Relaxed structures: C2/c PrNbO4(22-1) on F-43m AlAs(111)A

2 cells of PrNbO4(22-1) on 8 of AlAs(111)A, with [102] along [10-1]; the film is strained by +4.3% and +1.2% in the plane and −2.0% along its normal. The learned potential PET-MAD placed the film on the substrate, for up to three pairs of terminations. DFT then relaxed up to 6 Å on each side of the interface, with the rest of the substrate held and the rest of the film rigid, and the same atoms of each slab alone.

The interface (56 Al, 56 As, 24 Nb, 96 O and 24 Pr atoms), relaxed in r2SCAN+rVV10:
256
Lattice="8.0146 0 0 0 13.8817 0 0 0 53.76" pbc="T T F"
Al 8.012 4.636 6.673
Al 4.004 11.577 6.673
As 4.006 2.316 7.437
As 8.013 9.257 7.437
As 0 2.434 7.67
As 1.904 5.732 7.671
As 6.104 5.73 7.673
As 4.007 9.375 7.67
As 2.097 12.671 7.673
As 5.911 12.672 7.671
Al 8.009 0.007 8.174
Al 4.002 6.948 8.174
Al 4.006 0.179 8.559
Al 2.153 3.388 8.556
Al 5.858 3.384 8.556
Al 8.013 7.12 8.559
Al 1.85 10.325 8.556
Al 6.16 10.328 8.556
As 0 0 10.752
As 4.008 6.941 10.752
As 4.008 0.005 10.984
As 2.009 3.467 10.982
As 6.006 3.466 10.982
As 0 6.946 10.984
As 1.999 10.407 10.982
As 6.016 10.408 10.982
Al 2.004 1.157 11.731
Al 6.011 1.157 11.731
Al 0 4.627 11.731
Al 4.007 4.627 11.731
Al 2.004 8.098 11.731
Al 6.011 8.098 11.731
Al 0 11.568 11.731
Al 4.007 11.568 11.731
As 2.004 1.157 14.185
As 6.011 1.157 14.185
As 0 4.627 14.185
As 4.007 4.627 14.185
As 2.004 8.098 14.185
As 6.011 8.098 14.185
As 0 11.568 14.185
As 4.007 11.568 14.185
Al 0 2.314 15.003
Al 4.007 2.314 15.003
Al 2.004 5.784 15.003
Al 6.011 5.784 15.003
Al 0 9.255 15.003
Al 4.007 9.255 15.003
Al 2.004 12.725 15.003
Al 6.011 12.725 15.003
As 0 2.314 17.457
As 4.007 2.314 17.457
As 2.004 5.784 17.457
As 6.011 5.784 17.457
As 0 9.255 17.457
As 4.007 9.255 17.457
As 2.004 12.725 17.457
As 6.011 12.725 17.457
Al 0 0 18.275
Al 4.007 0 18.275
Al 2.004 3.47 18.275
Al 6.011 3.47 18.275
Al 0 6.941 18.275
Al 4.007 6.941 18.275
Al 2.004 10.411 18.275
Al 6.011 10.411 18.275
As 0 0 20.729
As 4.007 0 20.729
As 2.004 3.47 20.729
As 6.011 3.47 20.729
As 0 6.941 20.729
As 4.007 6.941 20.729
As 2.004 10.411 20.729
As 6.011 10.411 20.729
Al 2.004 1.157 21.547
Al 6.011 1.157 21.547
Al 0 4.627 21.547
Al 4.007 4.627 21.547
Al 2.004 8.098 21.547
Al 6.011 8.098 21.547
Al 0 11.568 21.547
Al 4.007 11.568 21.547
As 2.029 1.145 23.981
As 6.025 1.169 24.011
As 4.017 4.623 24.016
As 8.005 4.615 23.985
As 2.016 8.092 23.977
As 5.979 8.09 24.019
As 4.009 11.517 24.044
As 7.994 11.568 23.974
Al 0.004 9.241 24.729
Al 0.043 2.307 24.83
Al 4.009 2.309 24.807
Al 1.986 5.782 24.787
Al 1.991 12.708 24.789
Al 6.005 12.739 24.835
Al 6.026 5.785 24.862
Al 3.978 9.198 24.945
As 2.321 6.055 27.136
As 1.629 12.968 27.143
As 0.112 2.183 27.234
As 8.007 9.207 27.16
As 6.146 12.942 27.228
As 5.886 5.917 27.272
As 3.925 2.302 27.458
As 3.901 9.281 27.572
Al 6.162 3.521 27.68
Al 6.003 10.567 27.744
Al 3.871 13.579 27.738
Al 1.847 3.804 27.787
Al 0.101 6.764 27.772
Al 1.882 10.681 27.82
O 6.13 3.4 29.444
O 6.326 10.554 29.454
O 3.749 13.266 29.525
O 1.677 4.149 29.584
O 0.253 6.734 29.647
O 1.581 10.972 29.617
O 3.775 6.542 29.857
Nb 4.212 2.282 30.201
Nb 2.054 5.955 30.178
Nb 3.991 8.844 30.241
Nb 1.975 12.748 30.178
O 0.358 13.686 30.228
Pr 0.022 2.269 30.334
Pr 5.951 5.597 30.354
Pr 7.912 9.203 30.388
Pr 6.101 12.613 30.383
O 5.614 1.214 30.831
O 2.55 1.619 30.753
O 5.662 8.126 30.793
O 2.236 8.301 30.85
O 4.213 3.913 31.046
O 4.088 10.515 30.967
O 7.606 4.266 31.672
O 7.662 11.21 31.735
O 2.155 5.714 31.987
O 2.405 12.694 31.959
O 7.594 1.573 32.654
O 5.49 6.098 32.671
O 7.591 8.444 32.65
O 5.517 13.059 32.666
O 4.148 1.801 33.149
O 4.126 8.685 33.084
Nb 5.828 0.938 33.202
Nb 5.819 7.842 33.198
Pr 3.85 11.185 33.314
Pr 1.891 0.774 33.353
Pr 3.811 4.28 33.361
Pr 1.851 7.699 33.372
Nb 7.838 4.087 33.5
Nb 7.861 11.041 33.554
O 1.539 3.236 33.742
O 1.549 10.174 33.757
O 0.191 5.823 34.033
O 0.24 12.784 34.036
O 6.091 3.549 34.057
O 6.094 10.475 34.053
O 3.411 6.268 34.675
O 3.411 13.209 34.675
O 6.13 0.785 35.021
O 6.13 7.726 35.021
O 1.326 1.246 35.665
O 3.43 3.617 35.66
O 1.326 8.187 35.665
O 3.43 10.558 35.66
O 7.998 3.786 35.959
O 7.998 10.727 35.959
Nb 1.692 2.985 36.206
Nb 1.692 9.926 36.206
Pr 7.69 6.313 36.334
Pr 7.69 13.254 36.334
Pr 5.702 2.755 36.37
Pr 5.702 9.696 36.37
Nb 3.684 6.084 36.498
Nb 3.684 13.025 36.498
O 5.392 5.285 36.752
O 5.392 12.226 36.752
O 4.057 0.88 37.04
O 1.946 5.459 37.047
O 4.057 7.821 37.04
O 1.946 12.4 37.047
O 7.269 1.346 37.682
O 7.269 8.287 37.682
O 1.973 2.804 38.027
O 1.973 9.745 38.027
O 5.184 3.265 38.672
O 7.287 5.636 38.667
O 5.184 10.206 38.672
O 7.287 12.577 38.667
O 3.841 5.805 38.966
O 3.841 12.746 38.966
Nb 5.55 5.004 39.213
Nb 5.55 11.945 39.213
Pr 3.534 1.391 39.341
Pr 3.534 8.332 39.341
Pr 1.545 4.774 39.377
Pr 1.545 11.715 39.377
Nb 7.542 1.162 39.504
Nb 7.542 8.103 39.504
O 1.235 0.363 39.759
O 1.235 7.304 39.759
O 7.915 2.899 40.047
O 7.915 9.84 40.047
O 5.804 0.537 40.054
O 5.804 7.478 40.054
O 3.112 3.365 40.688
O 3.112 10.306 40.688
O 5.831 4.823 41.034
O 5.831 11.764 41.034
O 3.117 0.685 41.693
O 1.106 5.275 41.713
O 3.117 7.626 41.693
O 1.106 12.216 41.713
O 7.715 0.894 41.953
O 7.715 7.835 41.953
Nb 1.404 0.071 42.275
Pr 7.349 3.413 42.342
Nb 1.404 7.012 42.275
Pr 7.349 10.354 42.342
Pr 5.415 6.838 42.416
Pr 5.415 13.779 42.416
Nb 3.342 3.19 42.523
Nb 3.342 10.131 42.523
O 5.034 2.384 42.712
O 5.034 9.325 42.712
O 1.591 2.581 43.09
O 3.728 4.935 43.109
O 1.591 9.521 43.09
O 3.728 11.876 43.109
O 7.045 5.453 43.651
O 7.045 12.394 43.651
O 1.732 6.887 44.107
O 1.732 13.828 44.107
O 4.737 0.351 44.72
O 6.99 2.537 44.671
O 4.737 7.292 44.72
O 6.99 9.478 44.671
O 3.467 2.995 44.996
O 3.467 9.936 44.996
Nb 5.187 2.104 45.348
Pr 3.382 5.342 45.339
Nb 5.187 9.045 45.348
Pr 3.382 12.283 45.339
Pr 1.084 1.965 45.363
Pr 1.084 8.906 45.363
Nb 7.318 5.322 45.49
Nb 7.318 12.263 45.49
O 0.92 4.335 45.803
O 0.92 11.276 45.803
O 5.614 4.672 45.998
O 5.614 11.613 45.998
O 7.741 0.03 46.132
O 7.741 6.971 46.132
O 5.174 1.861 47.059
O 5.174 8.802 47.059

The strained slab of C2/c PrNbO4(22-1) alone (24 Nb, 96 O and 24 Pr atoms), relaxed in r2SCAN+rVV10:
144
Lattice="8.0146 0 0 0 13.8817 0 0 0 32" pbc="T T F"
O 4.021 2.253 6.831
O 4.021 9.194 6.831
O 1.49 4.063 7.795
O 1.491 11.004 7.796
O 3.585 6.379 7.874
O 3.585 13.322 7.876
O 0.251 6.71 8.069
O 0.251 13.65 8.07
Nb 1.888 5.738 8.395
Nb 1.888 12.679 8.395
Nb 4.008 2.047 8.54
Nb 4.008 8.989 8.54
Pr 0.123 2.167 8.564
Pr 5.831 5.758 8.577
Pr 0.123 9.108 8.563
Pr 5.832 12.7 8.577
O 5.744 1.185 8.927
O 5.744 8.125 8.927
O 2.222 1.547 9.225
O 4.457 3.801 9.152
O 2.222 8.488 9.225
O 4.458 10.743 9.152
O 7.459 4.204 9.77
O 7.459 11.144 9.77
O 2.166 5.622 10.235
O 2.166 12.563 10.235
O 7.626 1.564 10.813
O 5.468 6.149 10.804
O 7.626 8.504 10.812
O 5.468 13.09 10.805
O 4.147 1.776 11.186
O 4.147 8.717 11.186
Nb 5.848 0.97 11.345
Nb 5.848 7.91 11.345
Pr 1.862 0.727 11.524
Pr 3.794 4.255 11.462
Pr 1.862 7.668 11.524
Pr 3.794 11.197 11.462
Nb 7.806 4.078 11.607
Nb 7.807 11.019 11.607
O 1.5 3.25 11.897
O 1.5 10.191 11.897
O 6.08 3.472 12.179
O 0.092 5.82 12.151
O 6.08 10.413 12.179
O 0.092 12.761 12.151
O 3.388 6.261 12.819
O 3.388 13.201 12.819
O 6.106 0.778 13.165
O 6.106 7.719 13.165
O 1.303 1.239 13.809
O 3.406 3.61 13.804
O 1.303 8.18 13.809
O 3.406 10.551 13.804
O 7.974 3.779 14.103
O 7.974 10.72 14.103
Nb 1.669 2.978 14.35
Nb 1.669 9.919 14.35
Pr 5.678 2.748 14.514
Pr 7.667 6.306 14.479
Pr 5.678 9.689 14.514
Pr 7.667 13.246 14.479
Nb 3.66 6.077 14.642
Nb 3.66 13.018 14.642
O 5.368 5.278 14.896
O 5.368 12.219 14.896
O 4.034 0.873 15.184
O 1.923 5.452 15.191
O 4.034 7.814 15.184
O 1.923 12.393 15.191
O 7.246 1.339 15.826
O 7.246 8.28 15.826
O 1.95 2.797 16.171
O 1.95 9.738 16.171
O 5.16 3.258 16.816
O 7.264 5.629 16.811
O 5.16 10.199 16.816
O 7.264 12.57 16.811
O 3.818 5.798 17.11
O 3.818 12.739 17.11
Nb 5.527 4.997 17.357
Nb 5.527 11.938 17.357
Pr 3.51 1.384 17.485
Pr 1.522 4.767 17.52
Pr 3.51 8.325 17.485
Pr 1.522 11.708 17.52
Nb 7.518 1.155 17.648
Nb 7.518 8.096 17.648
O 1.211 0.356 17.903
O 1.211 7.297 17.903
O 5.78 0.53 18.198
O 7.892 2.892 18.191
O 5.78 7.471 18.198
O 7.892 9.833 18.191
O 3.089 3.358 18.833
O 3.089 10.299 18.833
O 5.807 4.816 19.178
O 5.807 11.757 19.178
O 3.094 0.678 19.837
O 3.094 7.619 19.837
O 1.083 5.268 19.857
O 1.083 12.209 19.857
O 7.692 0.887 20.098
O 7.692 7.828 20.098
Nb 1.381 0.064 20.419
Nb 1.381 7.005 20.419
Pr 7.326 3.406 20.486
Pr 7.326 10.347 20.486
Pr 5.391 6.831 20.56
Pr 5.391 13.772 20.56
Nb 3.319 3.183 20.667
Nb 3.319 10.124 20.667
O 5.011 2.377 20.857
O 5.011 9.318 20.857
O 1.567 2.574 21.234
O 1.567 9.514 21.234
O 3.705 4.928 21.253
O 3.705 11.869 21.253
O 7.021 5.446 21.795
O 7.021 12.387 21.795
O 1.709 6.88 22.251
O 1.709 13.821 22.251
O 6.967 2.53 22.815
O 6.967 9.471 22.815
O 4.714 0.344 22.864
O 4.714 7.285 22.864
O 3.444 2.988 23.14
O 3.444 9.929 23.14
Pr 1.061 1.958 23.507
Nb 5.163 2.097 23.492
Pr 3.358 5.335 23.483
Pr 1.061 8.899 23.507
Nb 5.163 9.038 23.492
Pr 3.358 12.276 23.483
Nb 7.295 5.315 23.634
Nb 7.295 12.256 23.634
O 0.896 4.328 23.947
O 0.896 11.269 23.947
O 5.591 4.665 24.142
O 5.591 11.606 24.142
O 7.718 0.023 24.276
O 7.718 6.964 24.276
O 5.15 1.854 25.204
O 5.15 8.794 25.204

The interface (56 Al, 56 As, 24 Nb, 96 O and 24 Pr atoms), relaxed in r2SCAN+rVV10:
256
Lattice="8.0146 0 0 0 13.8817 0 0 0 56" pbc="T T F"
As 4.052 2.343 7.457
As 7.966 2.342 7.458
As 6.01 5.733 7.457
As 0.044 9.283 7.457
As 3.959 9.283 7.458
As 2.003 12.674 7.457
Al 0.438 0.255 8.535
Al 3.571 0.254 8.535
Al 2.001 2.975 8.532
Al 6.008 3.475 8.506
Al 4.446 7.196 8.535
Al 7.578 7.195 8.535
Al 6.008 9.915 8.532
Al 2.001 10.416 8.506
As 2.002 3.497 10.937
As 0.017 6.933 10.941
As 3.989 6.933 10.941
As 6.009 10.438 10.937
As 4.024 13.874 10.941
As 7.996 13.874 10.941
As 6.01 3.473 10.968
As 2.002 10.414 10.968
Al 2.002 1.162 11.762
Al 6.01 1.178 11.756
Al 4.021 4.622 11.757
Al 7.997 4.621 11.757
Al 2.002 8.119 11.756
Al 6.01 8.103 11.762
Al 0.013 11.563 11.757
Al 3.989 11.562 11.757
As 2.004 1.157 14.22
As 6.011 1.157 14.22
As 0 4.627 14.22
As 4.007 4.627 14.22
As 2.004 8.098 14.22
As 6.011 8.098 14.22
As 0 11.568 14.22
As 4.007 11.568 14.22
Al 0 2.314 15.037
Al 4.007 2.314 15.037
Al 2.004 5.784 15.037
Al 6.011 5.784 15.037
Al 0 9.255 15.037
Al 4.007 9.255 15.037
Al 2.004 12.725 15.037
Al 6.011 12.725 15.037
As 0 2.314 17.491
As 4.007 2.314 17.491
As 2.004 5.784 17.491
As 6.011 5.784 17.491
As 0 9.255 17.491
As 4.007 9.255 17.491
As 2.004 12.725 17.491
As 6.011 12.725 17.491
Al 0 0 18.309
Al 4.007 0 18.309
Al 2.004 3.47 18.309
Al 6.011 3.47 18.309
Al 0 6.941 18.309
Al 4.007 6.941 18.309
Al 2.004 10.411 18.309
Al 6.011 10.411 18.309
As 0 0 20.763
As 4.007 0 20.763
As 2.004 3.47 20.763
As 6.011 3.47 20.763
As 0 6.941 20.763
As 4.007 6.941 20.763
As 2.004 10.411 20.763
As 6.011 10.411 20.763
Al 2.004 1.157 21.581
Al 6.011 1.157 21.581
Al 0 4.627 21.581
Al 4.007 4.627 21.581
Al 2.004 8.098 21.581
Al 6.011 8.098 21.581
Al 0 11.568 21.581
Al 4.007 11.568 21.581
As 2.004 1.157 24.035
As 6.011 1.157 24.035
As 0 4.627 24.035
As 4.007 4.627 24.035
As 2.004 8.098 24.035
As 6.011 8.098 24.035
As 0 11.568 24.035
As 4.007 11.568 24.035
Al 7.997 2.329 24.669
Al 7.995 9.265 24.683
Al 4.03 2.334 24.823
Al 1.999 12.688 24.847
Al 4.022 9.258 24.877
Al 2.02 5.759 24.965
Al 6.021 5.782 24.983
Al 5.994 12.737 25.008
As 7.931 2.366 27.019
As 7.802 9.325 27.026
As 4.133 2.406 27.257
As 4.046 9.252 27.34
As 1.921 12.512 27.298
As 2.105 5.718 27.526
As 6.092 5.842 27.544
As 5.898 12.857 27.644
Al 0.105 0.152 27.988
Al 1.96 3.227 27.97
Al 1.853 10.077 27.99
Al 3.625 0.188 28.133
Al 0.163 7.162 28.076
Al 6.159 3.47 28.233
Al 5.998 10.449 28.256
Al 4.08 7.049 28.458
As 1.747 1.231 29.612
As 1.316 8.522 29.839
O 6.459 3.102 29.939
O 6.179 10.119 29.976
O 4.505 7.148 30.185
O 4.42 1.229 31.236
O 6.543 5.468 31.292
O 6.26 12.638 31.252
O 2.908 5.32 31.478
O 2.935 12.48 31.461
Nb 4.728 5.971 31.63
Nb 6.704 3.299 31.767
Pr 0.73 6.45 31.806
Nb 6.571 10.242 31.782
Nb 4.598 13.39 31.758
Pr 0.496 13.491 31.832
Pr 2.731 2.951 31.854
Pr 2.536 10.132 31.877
O 0.444 3.946 32.167
O 0.284 11.085 32.249
O 7.057 1.551 32.379
O 4.905 3.892 32.386
O 6.957 8.528 32.361
O 4.841 10.535 32.519
O 2.109 1.03 33.15
O 2.179 8.028 33.102
O 4.869 6.609 33.358
O 4.87 13.481 33.59
O 2.246 3.698 34.147
O 0.155 6.05 34.069
O 0.079 13.092 34.133
O 2.176 10.687 34.156
O 6.758 3.531 34.347
O 6.756 10.459 34.474
Nb 0.474 4.304 34.63
Nb 0.412 11.333 34.638
Pr 6.442 7.977 34.708
Pr 6.437 1.044 34.75
Pr 4.478 4.572 34.819
Pr 4.467 11.47 34.834
Nb 2.435 8.145 34.936
Nb 2.423 1.23 34.964
O 4.151 2.06 35.179
O 4.143 8.977 35.215
O 2.808 6.399 35.448
O 0.668 1.843 35.483
O 0.677 8.666 35.493
O 2.747 13.366 35.477
O 6.012 5.968 36.11
O 6.012 12.909 36.11
O 0.716 4.51 36.455
O 0.716 11.451 36.455
O 6.031 1.677 37.095
O 3.927 4.049 37.1
O 6.031 8.618 37.095
O 3.927 10.99 37.1
O 2.584 1.509 37.394
O 2.584 8.45 37.394
Nb 4.293 2.309 37.641
Nb 4.293 9.25 37.641
Pr 0.288 2.539 37.804
Pr 2.277 5.923 37.769
Pr 0.288 9.48 37.804
Pr 2.277 12.864 37.769
Nb 6.285 6.152 37.932
Nb 6.285 13.092 37.932
O 7.993 0.01 38.187
O 7.993 6.951 38.187
O 6.659 4.414 38.475
O 4.547 6.776 38.482
O 6.659 11.355 38.475
O 4.547 13.717 38.482
O 1.856 3.949 39.116
O 1.856 10.89 39.116
O 4.574 2.491 39.462
O 4.574 9.432 39.462
O 7.785 2.03 40.107
O 1.874 6.599 40.102
O 7.785 8.971 40.107
O 1.874 13.54 40.102
O 6.442 6.431 40.4
O 6.442 13.371 40.4
Nb 0.137 0.29 40.647
Nb 0.137 7.231 40.647
Pr 4.146 0.52 40.811
Pr 6.135 3.904 40.776
Pr 4.146 7.461 40.811
Pr 6.135 10.845 40.776
Nb 2.128 4.133 40.939
Nb 2.128 11.073 40.939
O 3.836 4.932 41.194
O 3.836 11.872 41.194
O 2.502 2.395 41.482
O 0.391 4.757 41.489
O 2.502 9.336 41.482
O 0.391 11.698 41.489
O 5.713 1.93 42.123
O 5.713 8.871 42.123
O 0.417 0.472 42.469
O 0.417 7.413 42.469
O 3.707 0.02 43.148
O 5.718 4.61 43.127
O 3.707 6.961 43.148
O 5.718 11.551 43.127
O 2.302 4.401 43.388
O 2.302 11.341 43.388
Nb 4.005 5.224 43.709
Nb 4.005 12.165 43.709
Pr 1.936 1.882 43.776
Pr 1.936 8.823 43.776
Pr 0.001 5.398 43.851
Pr 0.001 12.339 43.851
Nb 5.943 2.105 43.958
Nb 5.943 9.045 43.958
O 7.635 2.911 44.147
O 7.635 9.852 44.147
O 6.329 0.36 44.544
O 4.192 2.714 44.524
O 6.329 7.301 44.544
O 4.192 9.655 44.524
O 1.631 6.783 45.085
O 1.631 13.723 45.085
O 4.333 5.348 45.542
O 4.333 12.289 45.542
O 1.577 2.758 46.106
O 1.577 9.699 46.106
O 7.338 4.943 46.155
O 7.338 11.884 46.155
O 6.069 2.3 46.431
O 6.069 9.24 46.431
Nb 7.788 3.191 46.782
Pr 3.686 3.33 46.797
Pr 5.983 6.893 46.774
Nb 7.788 10.132 46.782
Pr 3.686 10.271 46.797
Pr 5.983 13.834 46.774
Nb 1.905 6.914 46.925
Nb 1.905 13.855 46.925
O 3.521 0.959 47.238
O 3.521 7.9 47.238
O 0.201 0.622 47.432
O 0.201 7.563 47.432
O 2.328 5.265 47.567
O 2.328 12.206 47.567
O 7.775 3.434 48.494
O 7.775 10.375 48.494
